Relaxed surfaces of MnTe2O5 (P42/nbc)

Miller indices refer to the conventional cell with roughly a = 8.8 Å, c = 13.0 Å. A slab's termination, or an adsorbate's site, needn't be the most stable one. Unless it was free, the lattice is the bulk crystal's, which may come from another functional.

A (110) slab (16 Mn, 80 O and 32 Te atoms), relaxed in r2SCAN with the first 84 atoms held:
128
Lattice="12.4334 0 0 0 12.9427 0 0 0 28.5776" pbc="T T F"
O 11.024 1.745 10.765
O 1.409 4.727 10.765
O 7.626 8.216 10.765
O 4.808 11.198 10.765
Mn 0 0 11.18
Mn 6.217 0 11.18
Mn 0 3.236 11.18
O 3.783 3.236 11.18
Mn 6.217 3.236 11.18
O 8.651 3.236 11.18
Mn 0 6.471 11.18
Mn 6.217 6.471 11.18
Mn 0 9.707 11.18
O 2.434 9.707 11.18
Mn 6.217 9.707 11.18
O 9.999 9.707 11.18
O 1.409 1.745 11.596
O 11.024 4.727 11.596
O 4.808 8.216 11.596
O 7.626 11.198 11.596
O 4.04 0.619 11.794
Te 9.488 1.515 11.823
Te 2.946 4.956 11.823
O 8.393 5.853 11.794
O 2.176 7.09 11.794
Te 9.162 7.987 11.823
Te 3.271 11.427 11.823
O 10.257 12.324 11.794
O 6.633 1.745 12.589
O 5.801 4.727 12.589
O 12.018 8.216 12.589
O 0.416 11.198 12.589
O 11.82 0.619 13.357
O 0.614 5.853 13.357
O 6.831 7.09 13.357
O 5.603 12.324 13.357
O 0 3.236 13.614
O 6.217 9.707 13.614
Te 5.574 1.515 14.126
Te 6.859 4.956 14.126
Te 0.643 7.987 14.126
Te 11.791 11.427 14.126
Te 0.643 1.515 14.452
Te 11.791 4.956 14.452
Te 5.574 7.987 14.452
Te 6.859 11.427 14.452
O 6.217 3.236 14.963
O 0 9.707 14.963
O 6.831 0.619 15.221
O 5.603 5.853 15.221
O 11.82 7.09 15.221
O 0.614 12.324 15.221
O 12.018 1.745 15.988
O 0.416 4.727 15.988
O 6.633 8.216 15.988
O 5.801 11.198 15.988
O 2.176 0.619 16.783
Te 9.162 1.515 16.754
Te 3.271 4.956 16.754
O 10.257 5.853 16.783
O 4.04 7.09 16.783
Te 9.488 7.987 16.754
Te 2.946 11.427 16.754
O 8.393 12.324 16.783
O 4.808 1.745 16.981
O 7.626 4.727 16.981
O 1.409 8.216 16.981
O 11.024 11.198 16.981
Mn 0 0 17.397
Mn 6.217 0 17.397
Mn 0 3.236 17.397
O 2.434 3.236 17.397
Mn 6.217 3.236 17.397
O 9.999 3.236 17.397
Mn 0 6.471 17.397
Mn 6.217 6.471 17.397
Mn 0 9.707 17.397
O 3.783 9.707 17.397
Mn 6.217 9.707 17.397
O 8.651 9.707 17.397
O 7.626 1.745 17.813
O 4.808 4.727 17.813
O 11.024 8.216 17.813
O 1.409 11.198 17.813
O 6.217 3.236 7.487
O 0 9.707 7.487
O 4.246 1.121 7.57
O 8.187 5.35 7.57
O 1.971 7.593 7.57
O 10.462 11.821 7.57
Te 5.973 1.371 7.963
Te 6.461 5.1 7.963
Te 0.244 7.842 7.963
Te 12.189 11.572 7.963
O 5.796 1.602 9.851
O 6.637 4.869 9.851
O 0.42 8.073 9.851
O 12.013 11.341 9.851
Te 2.97 1.512 10.527
Te 9.464 4.96 10.527
Te 3.247 7.983 10.527
Te 9.186 11.431 10.527
O 8.373 0.583 10.582
O 4.061 5.888 10.582
O 10.277 7.055 10.582
O 2.156 12.359 10.582
O 10.277 0.583 17.996
O 2.156 5.888 17.996
O 8.373 7.055 17.996
O 4.061 12.359 17.996
Te 3.247 1.512 18.051
Te 9.187 4.96 18.051
Te 2.97 7.983 18.051
Te 9.464 11.431 18.051
O 0.42 1.602 18.727
O 12.013 4.869 18.727
O 5.797 8.073 18.727
O 6.637 11.341 18.727
Te 0.244 1.371 20.615
Te 12.19 5.1 20.615
Te 5.973 7.842 20.615
Te 6.461 11.572 20.615
O 1.971 1.121 21.008
O 10.463 5.35 21.008
O 4.246 7.593 21.008
O 8.188 11.821 21.008
O 0 3.236 21.09
O 6.217 9.707 21.091

A (110) slab (16 Mn, 80 O and 32 Te atoms), relaxed in r2SCAN with the first 64 atoms held:
128
Lattice="12.4334 0 0 0 12.9427 0 0 0 28.5776" pbc="T T F"
O 6.217 3.236 6.237
O 0 9.707 6.237
O 4.246 1.121 6.32
O 8.187 5.35 6.32
O 1.971 7.593 6.32
O 10.462 11.821 6.32
Te 5.973 1.371 6.713
Te 6.461 5.1 6.713
Te 0.244 7.842 6.713
Te 12.189 11.572 6.713
O 5.796 1.602 8.601
O 6.637 4.869 8.601
O 0.42 8.073 8.601
O 12.013 11.341 8.601
O 8.373 0.583 9.332
Te 2.97 1.512 9.277
Te 9.464 4.96 9.277
O 4.061 5.888 9.332
O 10.277 7.055 9.332
Te 3.247 7.983 9.277
Te 9.186 11.431 9.277
O 2.156 12.359 9.332
O 11.024 1.745 9.515
O 1.409 4.727 9.515
O 7.626 8.216 9.515
O 4.808 11.198 9.515
Mn 0 0 9.93
Mn 6.217 0 9.93
Mn 0 3.236 9.93
O 3.783 3.236 9.93
Mn 6.217 3.236 9.93
O 8.651 3.236 9.93
Mn 0 6.471 9.93
Mn 6.217 6.471 9.93
Mn 0 9.707 9.93
O 2.434 9.707 9.93
Mn 6.217 9.707 9.93
O 9.999 9.707 9.93
O 1.409 1.745 10.346
O 11.024 4.727 10.346
O 4.808 8.216 10.346
O 7.626 11.198 10.346
O 4.04 0.619 10.544
O 8.393 5.853 10.544
O 2.176 7.09 10.544
O 10.257 12.324 10.544
Te 9.488 1.515 10.573
Te 2.946 4.956 10.573
Te 9.162 7.987 10.573
Te 3.271 11.427 10.573
O 6.633 1.745 11.339
O 5.801 4.727 11.339
O 12.018 8.216 11.339
O 0.416 11.198 11.339
O 11.82 0.619 12.107
O 0.614 5.853 12.107
O 6.831 7.09 12.107
O 5.603 12.324 12.107
O 0 3.236 12.364
O 6.217 9.707 12.364
Te 5.574 1.515 12.876
Te 6.859 4.956 12.876
Te 0.643 7.987 12.876
Te 11.791 11.427 12.876
Te 0.643 1.525 13.213
Te 11.791 4.946 13.213
Te 5.574 7.996 13.213
Te 6.859 11.418 13.213
O 6.217 3.236 13.721
O 0 9.707 13.721
O 6.823 0.623 13.978
O 5.61 5.848 13.978
O 11.827 7.094 13.978
O 0.607 12.32 13.978
O 12.047 1.769 14.763
O 0.386 4.702 14.763
O 6.603 8.24 14.762
O 5.83 11.174 14.762
O 2.218 0.618 15.563
Te 9.19 1.505 15.625
Te 3.244 4.966 15.625
O 10.215 5.854 15.563
O 3.998 7.088 15.563
Te 9.46 7.977 15.625
Te 2.973 11.437 15.625
O 8.435 12.326 15.563
O 4.838 1.714 15.875
Mn 6.217 3.236 15.92
O 7.595 4.757 15.875
O 1.379 8.185 15.876
Mn 0 9.707 15.92
O 11.055 11.229 15.876
Mn 0.013 0.005 16.09
Mn 6.204 6.477 16.09
Mn 12.421 6.466 16.09
Mn 6.229 12.937 16.09
O 2.412 3.228 16.22
O 10.021 3.243 16.22
O 3.804 9.7 16.221
O 8.629 9.714 16.221
Mn 0 3.236 16.291
Mn 6.217 9.707 16.291
O 7.581 1.758 16.572
O 4.853 4.713 16.572
O 11.07 8.229 16.572
O 1.364 11.185 16.572
O 10.263 0.593 16.896
Te 3.237 1.507 16.889
Te 9.197 4.965 16.889
O 2.17 5.879 16.896
O 8.387 7.063 16.896
Te 2.98 7.978 16.889
Te 9.453 11.436 16.889
O 4.047 12.351 16.896
O 0.433 1.564 17.501
O 12 4.907 17.501
O 5.784 8.035 17.501
O 6.649 11.379 17.501
Te 0.199 1.351 19.388
Te 12.235 5.12 19.388
Te 6.019 7.823 19.388
Te 6.414 11.591 19.388
O 1.908 1.063 19.822
O 0 3.236 19.815
O 10.525 5.408 19.822
O 4.31 7.533 19.823
O 6.217 9.707 19.815
O 8.124 11.881 19.823

A (110) slab with H added as an adsorbate (1 H, 16 Mn, 80 O and 32 Te atoms, net moment 1 μB), relaxed in r2SCAN with the first 64 atoms held:
129
Lattice="12.4334 0 0 0 12.9427 0 0 0 28.5776" pbc="T T F"
O 6.217 3.236 6.237
O 0 9.707 6.237
O 4.246 1.121 6.32
O 8.187 5.35 6.32
O 1.971 7.593 6.32
O 10.462 11.821 6.32
Te 5.973 1.371 6.713
Te 6.461 5.1 6.713
Te 0.244 7.842 6.713
Te 12.189 11.572 6.713
O 5.796 1.602 8.601
O 6.637 4.869 8.601
O 0.42 8.073 8.601
O 12.013 11.341 8.601
O 8.373 0.583 9.332
Te 2.97 1.512 9.277
Te 9.464 4.96 9.277
O 4.061 5.888 9.332
O 10.277 7.055 9.332
Te 3.247 7.983 9.277
Te 9.186 11.431 9.277
O 2.156 12.359 9.332
O 11.024 1.745 9.515
O 1.409 4.727 9.515
O 7.626 8.216 9.515
O 4.808 11.198 9.515
Mn 0 0 9.93
Mn 6.217 0 9.93
Mn 0 3.236 9.93
O 3.783 3.236 9.93
Mn 6.217 3.236 9.93
O 8.651 3.236 9.93
Mn 0 6.471 9.93
Mn 6.217 6.471 9.93
Mn 0 9.707 9.93
O 2.434 9.707 9.93
Mn 6.217 9.707 9.93
O 9.999 9.707 9.93
O 1.409 1.745 10.346
O 11.024 4.727 10.346
O 4.808 8.216 10.346
O 7.626 11.198 10.346
O 4.04 0.619 10.544
O 8.393 5.853 10.544
O 2.176 7.09 10.544
O 10.257 12.324 10.544
Te 9.488 1.515 10.573
Te 2.946 4.956 10.573
Te 9.162 7.987 10.573
Te 3.271 11.427 10.573
O 6.633 1.745 11.339
O 5.801 4.727 11.339
O 12.018 8.216 11.339
O 0.416 11.198 11.339
O 11.82 0.619 12.107
O 0.614 5.853 12.107
O 6.831 7.09 12.107
O 5.603 12.324 12.107
O 0 3.236 12.364
O 6.217 9.707 12.364
Te 5.574 1.515 12.876
Te 6.859 4.956 12.876
Te 0.643 7.987 12.876
Te 11.791 11.427 12.876
Te 0.64 1.529 13.218
Te 11.795 4.945 13.218
Te 5.574 7.991 13.217
Te 6.862 11.415 13.206
O 6.212 3.237 13.724
O 0.001 9.707 13.723
O 6.82 0.626 13.982
O 5.616 5.852 13.981
O 11.829 7.096 13.978
O 0.601 12.317 13.982
O 12.053 1.779 14.768
O 0.403 4.709 14.758
O 6.606 8.24 14.76
O 5.839 11.177 14.762
O 2.234 0.615 15.53
O 10.189 5.859 15.524
Te 9.194 1.502 15.634
Te 3.265 4.983 15.62
O 4 7.075 15.557
Te 9.463 7.951 15.597
Te 2.992 11.421 15.605
O 8.454 12.329 15.556
O 4.839 1.723 15.914
Mn 6.228 3.239 15.929
O 7.607 4.747 15.899
O 1.381 8.178 15.89
Mn -0.001 9.695 15.923
O 11.052 11.222 15.892
Mn 6.225 0.003 16.085
Mn 6.239 6.473 16.114
Mn 12.428 6.466 16.099
Mn 0.023 12.907 16.088
O 2.413 3.223 16.216
O 10.02 3.243 16.224
O 3.814 9.679 16.176
O 8.626 9.721 16.19
Mn 0.074 3.256 16.309
Mn 6.217 9.71 16.275
O 1.381 11.165 16.546
O 7.579 1.749 16.576
O 4.866 4.711 16.567
O 11.061 8.224 16.559
O 10.25 0.613 16.932
Te 3.214 1.508 16.871
Te 9.228 4.951 16.891
O 2.186 5.879 16.899
O 8.381 7.081 16.878
Te 2.989 7.969 16.889
Te 9.436 11.399 16.88
O 4.047 12.338 16.89
O 0.442 1.516 17.439
O 11.949 4.938 17.465
O 5.791 8.037 17.487
O 6.672 11.407 17.504
Te 12.051 1.274 19.145
Te 12.167 4.945 19.396
Te 5.925 8.043 19.394
Te 6.295 11.482 19.377
O 0.593 3.267 19.502
O 5.198 9.88 19.455
O 10.459 4.552 19.81
O 4.412 7.172 19.771
O 7.848 10.828 19.988
O 1.152 0.869 20.257
H 1.521 1.735 20.492

A (110) slab (16 Mn, 80 O and 32 Te atoms), relaxed in r2SCAN with the first 64 atoms held:
128
Lattice="12.4334 0 0 0 12.9427 0 0 0 28.5776" pbc="T T F"
O 6.217 3.236 6.237
O 0 9.707 6.237
O 4.246 1.121 6.32
O 8.187 5.35 6.32
O 1.971 7.593 6.32
O 10.462 11.821 6.32
Te 5.973 1.371 6.713
Te 6.461 5.1 6.713
Te 0.244 7.842 6.713
Te 12.189 11.572 6.713
O 5.796 1.602 8.601
O 6.637 4.869 8.601
O 0.42 8.073 8.601
O 12.013 11.341 8.601
O 8.373 0.583 9.332
Te 2.97 1.512 9.277
Te 9.464 4.96 9.277
O 4.061 5.888 9.332
O 10.277 7.055 9.332
Te 3.247 7.983 9.277
Te 9.186 11.431 9.277
O 2.156 12.359 9.332
O 11.024 1.745 9.515
O 1.409 4.727 9.515
O 7.626 8.216 9.515
O 4.808 11.198 9.515
Mn 0 0 9.93
Mn 6.217 0 9.93
Mn 0 3.236 9.93
O 3.783 3.236 9.93
Mn 6.217 3.236 9.93
O 8.651 3.236 9.93
Mn 0 6.471 9.93
Mn 6.217 6.471 9.93
Mn 0 9.707 9.93
O 2.434 9.707 9.93
Mn 6.217 9.707 9.93
O 9.999 9.707 9.93
O 1.409 1.745 10.346
O 11.024 4.727 10.346
O 4.808 8.216 10.346
O 7.626 11.198 10.346
O 4.04 0.619 10.544
O 8.393 5.853 10.544
O 2.176 7.09 10.544
O 10.257 12.324 10.544
Te 9.488 1.515 10.573
Te 2.946 4.956 10.573
Te 9.162 7.987 10.573
Te 3.271 11.427 10.573
O 6.633 1.745 11.339
O 5.801 4.727 11.339
O 12.018 8.216 11.339
O 0.416 11.198 11.339
O 11.82 0.619 12.107
O 0.614 5.853 12.107
O 6.831 7.09 12.107
O 5.603 12.324 12.107
O 0 3.236 12.364
O 6.217 9.707 12.364
Te 5.574 1.515 12.876
Te 6.859 4.956 12.876
Te 0.643 7.987 12.876
Te 11.791 11.427 12.876
Te 0.636 1.523 13.222
Te 11.785 4.946 13.206
Te 5.58 7.994 13.222
Te 6.864 11.417 13.207
O 6.224 3.235 13.722
O 12.429 9.707 13.722
O 6.827 0.623 13.973
O 5.618 5.849 13.984
O 11.825 7.094 13.974
O 0.597 12.321 13.985
O 12.032 1.764 14.765
O 0.377 4.7 14.757
O 6.614 8.238 14.766
O 5.835 11.174 14.757
O 10.21 5.842 15.545
O 8.439 12.313 15.545
O 2.207 0.612 15.568
Te 9.183 1.495 15.624
Te 3.241 4.974 15.61
O 4.01 7.085 15.568
Te 9.468 7.966 15.627
Te 2.975 11.447 15.613
O 4.834 1.711 15.85
Mn 6.214 3.231 15.922
O 7.595 4.75 15.923
O 1.386 8.185 15.852
Mn 0.004 9.704 15.922
O 11.055 11.221 15.924
Mn 0.01 0.001 16.122
Mn 0.008 6.469 16.079
Mn 6.202 6.471 16.12
Mn 6.211 12.94 16.079
O 2.414 3.222 16.159
O 10.02 3.239 16.226
O 3.808 9.695 16.171
O 8.634 9.711 16.221
Mn 12.408 3.245 16.277
Mn 6.212 9.715 16.278
O 7.575 1.747 16.574
O 4.847 4.699 16.553
O 11.079 8.218 16.573
O 1.369 11.172 16.557
O 10.242 0.586 16.904
Te 3.235 1.525 16.87
Te 9.217 4.958 16.892
O 2.165 5.883 16.885
O 8.412 7.058 16.911
Te 2.984 7.993 16.873
Te 9.431 11.426 16.891
O 4.052 12.356 16.886
O 0.402 1.577 17.491
O 11.993 4.944 17.509
O 5.811 8.042 17.492
O 6.655 11.411 17.506
Te 0.397 1.604 19.403
O 1.145 3.429 19.387
Te 0.017 5.015 19.367
Te 5.828 8.068 19.403
O 5.084 9.894 19.391
Te 6.203 11.486 19.366
O 1.929 0.722 19.678
O 4.295 7.192 19.689
O 10.948 4.296 20.034
O 7.711 10.78 20.031

A (110) slab (16 Mn, 80 O and 32 Te atoms), relaxed in HSE06+D4 with the first 64 atoms held:
128
Lattice="12.4334 0 0 0 12.9427 0 0 0 28.5776" pbc="T T F"
O 6.217 3.236 6.237
O 0 9.707 6.237
O 4.246 1.121 6.32
O 8.187 5.35 6.32
O 1.971 7.593 6.32
O 10.462 11.821 6.32
Te 5.973 1.371 6.713
Te 6.461 5.1 6.713
Te 0.244 7.842 6.713
Te 12.189 11.572 6.713
O 5.796 1.602 8.601
O 6.637 4.869 8.601
O 0.42 8.073 8.601
O 12.013 11.341 8.601
O 8.373 0.583 9.332
Te 2.97 1.512 9.277
Te 9.464 4.96 9.277
O 4.061 5.888 9.332
O 10.277 7.055 9.332
Te 3.247 7.983 9.277
Te 9.186 11.431 9.277
O 2.156 12.359 9.332
O 11.024 1.745 9.515
O 1.409 4.727 9.515
O 7.626 8.216 9.515
O 4.808 11.198 9.515
Mn 0 0 9.93
Mn 6.217 0 9.93
Mn 0 3.236 9.93
O 3.783 3.236 9.93
Mn 6.217 3.236 9.93
O 8.651 3.236 9.93
Mn 0 6.471 9.93
Mn 6.217 6.471 9.93
Mn 0 9.707 9.93
O 2.434 9.707 9.93
Mn 6.217 9.707 9.93
O 9.999 9.707 9.93
O 1.409 1.745 10.346
O 11.024 4.727 10.346
O 4.808 8.216 10.346
O 7.626 11.198 10.346
O 4.04 0.619 10.544
O 8.393 5.853 10.544
O 2.176 7.09 10.544
O 10.257 12.324 10.544
Te 9.488 1.515 10.573
Te 2.946 4.956 10.573
Te 9.162 7.987 10.573
Te 3.271 11.427 10.573
O 6.633 1.745 11.339
O 5.801 4.727 11.339
O 12.018 8.216 11.339
O 0.416 11.198 11.339
O 11.82 0.619 12.107
O 0.614 5.853 12.107
O 6.831 7.09 12.107
O 5.603 12.324 12.107
O 0 3.236 12.364
O 6.217 9.707 12.364
Te 5.574 1.515 12.876
Te 6.859 4.956 12.876
Te 0.643 7.987 12.876
Te 11.791 11.427 12.876
Te 0.632 1.522 13.191
Te 11.789 4.945 13.172
Te 5.583 7.993 13.19
Te 6.861 11.416 13.172
O 6.222 3.236 13.686
O 12.428 9.707 13.686
O 6.836 0.625 13.935
O 5.609 5.849 13.947
O 11.814 7.096 13.935
O 0.607 12.32 13.948
O 12.027 1.756 14.717
O 0.38 4.708 14.708
O 6.619 8.23 14.718
O 5.833 11.182 14.707
O 2.221 0.619 15.492
Te 3.244 4.977 15.546
O 10.192 5.837 15.462
O 3.995 7.092 15.491
Te 2.97 11.45 15.549
O 8.456 12.308 15.462
Te 9.175 1.489 15.562
Te 9.474 7.962 15.561
O 4.83 1.705 15.77
O 1.387 8.178 15.771
Mn 6.212 3.233 15.884
O 7.594 4.76 15.857
Mn 0.005 9.705 15.884
O 11.055 11.231 15.857
Mn 0.003 6.47 16.017
Mn 6.214 12.941 16.017
Mn 0.018 0.001 16.069
O 2.446 3.224 16.084
O 9.98 3.24 16.141
Mn 6.195 6.471 16.067
O 3.773 9.697 16.091
O 8.671 9.712 16.139
Mn 12.409 3.245 16.21
Mn 6.213 9.716 16.21
O 7.58 1.741 16.51
O 4.834 4.707 16.493
O 11.071 8.213 16.508
O 1.381 11.179 16.496
O 10.215 0.583 16.84
Te 3.242 1.523 16.781
Te 9.212 4.961 16.801
O 2.181 5.889 16.81
O 8.437 7.054 16.84
Te 2.974 7.992 16.782
Te 9.435 11.429 16.8
O 4.035 12.361 16.811
O 0.393 1.581 17.427
O 11.995 4.949 17.439
O 5.821 8.046 17.427
O 6.653 11.416 17.437
Te 0.447 1.625 19.316
O 1.178 3.442 19.267
Te 0.046 5.006 19.27
Te 5.775 8.091 19.317
O 5.045 9.909 19.271
Te 6.175 11.474 19.27
O 1.978 0.747 19.553
O 4.244 7.215 19.562
O 11.009 4.265 19.958
O 7.65 10.737 19.953

A (110) slab with H added as an adsorbate (1 H, 16 Mn, 80 O and 32 Te atoms, net moment 1 μB), relaxed in HSE06+D4 with the first 64 atoms held:
129
Lattice="12.4334 0 0 0 12.9427 0 0 0 28.5776" pbc="T T F"
O 6.217 3.236 6.237
O 0 9.707 6.237
O 4.246 1.121 6.32
O 8.187 5.35 6.32
O 1.971 7.593 6.32
O 10.462 11.821 6.32
Te 5.973 1.371 6.713
Te 6.461 5.1 6.713
Te 0.244 7.842 6.713
Te 12.189 11.572 6.713
O 5.796 1.602 8.601
O 6.637 4.869 8.601
O 0.42 8.073 8.601
O 12.013 11.341 8.601
O 8.373 0.583 9.332
Te 2.97 1.512 9.277
Te 9.464 4.96 9.277
O 4.061 5.888 9.332
O 10.277 7.055 9.332
Te 3.247 7.983 9.277
Te 9.186 11.431 9.277
O 2.156 12.359 9.332
O 11.024 1.745 9.515
O 1.409 4.727 9.515
O 7.626 8.216 9.515
O 4.808 11.198 9.515
Mn 0 0 9.93
Mn 6.217 0 9.93
Mn 0 3.236 9.93
O 3.783 3.236 9.93
Mn 6.217 3.236 9.93
O 8.651 3.236 9.93
Mn 0 6.471 9.93
Mn 6.217 6.471 9.93
Mn 0 9.707 9.93
O 2.434 9.707 9.93
Mn 6.217 9.707 9.93
O 9.999 9.707 9.93
O 1.409 1.745 10.346
O 11.024 4.727 10.346
O 4.808 8.216 10.346
O 7.626 11.198 10.346
O 4.04 0.619 10.544
O 8.393 5.853 10.544
O 2.176 7.09 10.544
O 10.257 12.324 10.544
Te 9.488 1.515 10.573
Te 2.946 4.956 10.573
Te 9.162 7.987 10.573
Te 3.271 11.427 10.573
O 6.633 1.745 11.339
O 5.801 4.727 11.339
O 12.018 8.216 11.339
O 0.416 11.198 11.339
O 11.82 0.619 12.107
O 0.614 5.853 12.107
O 6.831 7.09 12.107
O 5.603 12.324 12.107
O 0 3.236 12.364
O 6.217 9.707 12.364
Te 5.574 1.515 12.876
Te 6.859 4.956 12.876
Te 0.643 7.987 12.876
Te 11.791 11.427 12.876
Te 0.639 1.529 13.182
Te 11.799 4.945 13.185
Te 5.577 7.991 13.184
Te 6.859 11.414 13.173
O 6.21 3.238 13.688
O -0.001 9.706 13.687
O 6.83 0.628 13.944
O 5.608 5.851 13.944
O 11.82 7.097 13.941
O 0.612 12.315 13.942
O 12.054 1.772 14.72
O 0.409 4.716 14.709
O 6.611 8.233 14.711
O 5.836 11.185 14.713
O 2.257 0.62 15.439
O 10.166 5.857 15.435
O 3.979 7.076 15.469
Te 9.469 7.949 15.529
Te 2.991 11.421 15.537
O 8.478 12.328 15.471
Te 9.192 1.499 15.57
Te 3.271 4.986 15.551
O 4.838 1.714 15.847
O 7.605 4.755 15.83
O 1.381 8.17 15.819
O 11.055 11.232 15.828
Mn 6.227 3.238 15.899
Mn 0.001 9.696 15.891
Mn 6.23 0.006 16.023
Mn 12.426 6.468 16.037
Mn 0.032 12.907 16.021
O 2.45 3.222 16.136
O 9.985 3.248 16.136
Mn 6.239 6.472 16.053
O 3.779 9.674 16.089
O 8.664 9.726 16.103
Mn 0.083 3.256 16.242
Mn 6.219 9.71 16.205
O 7.591 1.744 16.512
O 4.856 4.719 16.502
O 11.051 8.217 16.494
O 1.394 11.17 16.478
Te 3.215 1.503 16.779
Te 9.224 4.955 16.796
O 2.203 5.881 16.818
O 8.4 7.084 16.804
Te 2.984 7.964 16.796
Te 9.44 11.402 16.79
O 4.029 12.336 16.816
O 10.236 0.619 16.864
O 0.461 1.506 17.378
O 11.936 4.943 17.39
O 5.789 8.038 17.415
O 6.682 11.413 17.43
Te 12.049 1.287 19.059
Te 12.117 4.937 19.303
Te 5.89 8.055 19.305
O 5.199 9.892 19.347
Te 6.304 11.469 19.284
O 0.55 3.277 19.407
O 10.416 4.529 19.692
O 4.375 7.198 19.665
O 7.837 10.795 19.895
O 1.134 0.906 20.18
H 1.5 1.772 20.41

A (110) slab with CO added as an adsorbate (1 C, 16 Mn, 81 O and 32 Te atoms, net moment 2 μB), relaxed in r2SCAN with the first 64 atoms held:
130
Lattice="12.4334 0 0 0 12.9427 0 0 0 28.5776" pbc="T T F"
O 6.217 3.236 6.237
O 0 9.707 6.237
O 4.246 1.121 6.32
O 8.187 5.35 6.32
O 1.971 7.593 6.32
O 10.462 11.821 6.32
Te 5.973 1.371 6.713
Te 6.461 5.1 6.713
Te 0.244 7.842 6.713
Te 12.189 11.572 6.713
O 5.796 1.602 8.601
O 6.637 4.869 8.601
O 0.42 8.073 8.601
O 12.013 11.341 8.601
O 8.373 0.583 9.332
Te 2.97 1.512 9.277
Te 9.464 4.96 9.277
O 4.061 5.888 9.332
O 10.277 7.055 9.332
Te 3.247 7.983 9.277
Te 9.186 11.431 9.277
O 2.156 12.359 9.332
O 11.024 1.745 9.515
O 1.409 4.727 9.515
O 7.626 8.216 9.515
O 4.808 11.198 9.515
Mn 0 0 9.93
Mn 6.217 0 9.93
Mn 0 3.236 9.93
O 3.783 3.236 9.93
Mn 6.217 3.236 9.93
O 8.651 3.236 9.93
Mn 0 6.471 9.93
Mn 6.217 6.471 9.93
Mn 0 9.707 9.93
O 2.434 9.707 9.93
Mn 6.217 9.707 9.93
O 9.999 9.707 9.93
O 1.409 1.745 10.346
O 11.024 4.727 10.346
O 4.808 8.216 10.346
O 7.626 11.198 10.346
O 4.04 0.619 10.544
O 8.393 5.853 10.544
O 2.176 7.09 10.544
O 10.257 12.324 10.544
Te 9.488 1.515 10.573
Te 2.946 4.956 10.573
Te 9.162 7.987 10.573
Te 3.271 11.427 10.573
O 6.633 1.745 11.339
O 5.801 4.727 11.339
O 12.018 8.216 11.339
O 0.416 11.198 11.339
O 11.82 0.619 12.107
O 0.614 5.853 12.107
O 6.831 7.09 12.107
O 5.603 12.324 12.107
O 0 3.236 12.364
O 6.217 9.707 12.364
Te 5.574 1.515 12.876
Te 6.859 4.956 12.876
Te 0.643 7.987 12.876
Te 11.791 11.427 12.876
Te 0.659 1.522 13.194
Te 11.775 4.949 13.195
Te 5.555 7.998 13.189
Te 6.878 11.416 13.189
O 0 9.707 13.716
O 6.216 3.236 13.798
O 6.855 0.608 13.932
O 5.578 5.863 13.932
O 11.821 7.094 13.972
O 0.613 12.32 13.972
O 12.076 1.762 14.75
O 0.36 4.71 14.749
O 6.575 8.239 14.746
O 5.859 11.175 14.747
O 2.28 0.659 15.495
Te 9.254 1.417 15.489
Te 3.183 5.055 15.491
O 10.157 5.813 15.496
O 3.932 7.172 15.463
O 8.503 12.242 15.463
Te 9.439 7.921 15.603
Te 2.996 11.493 15.603
O 4.883 1.804 15.672
O 7.554 4.67 15.663
Mn 6.22 3.237 15.95
O 1.367 8.246 15.873
Mn 0.001 9.707 15.928
O 11.067 11.168 15.873
Mn 6.165 6.48 16.034
Mn 6.27 12.935 16.034
Mn 0.018 0.008 16.081
O 10.013 3.206 16.059
O 2.423 3.266 16.062
Mn 12.416 6.463 16.081
Mn 0.003 3.236 16.257
Mn 6.216 9.708 16.278
O 8.623 9.653 16.262
O 3.811 9.761 16.262
O 7.653 1.651 16.438
O 4.784 4.822 16.44
O 11.045 8.162 16.563
O 1.389 11.253 16.562
O 10.326 0.562 16.796
Te 3.312 1.612 16.765
Te 9.121 4.859 16.762
O 2.109 5.911 16.797
O 8.306 6.975 16.81
O 4.127 12.439 16.812
Te 2.982 8.025 16.856
Te 9.452 11.389 16.856
O 0.487 1.583 17.468
O 11.949 4.887 17.468
O 5.732 8.021 17.463
O 6.704 11.395 17.463
C 6.218 3.24 17.862
O 6.204 3.236 19.009
Te 0.369 1.377 19.363
Te 12.063 5.092 19.364
Te 5.977 7.822 19.354
Te 6.458 11.594 19.353
O 2.119 1.26 19.71
O 10.311 5.206 19.705
O 6.216 9.708 19.742
O 0 3.234 19.79
O 4.266 7.581 19.809
O 8.169 11.832 19.809
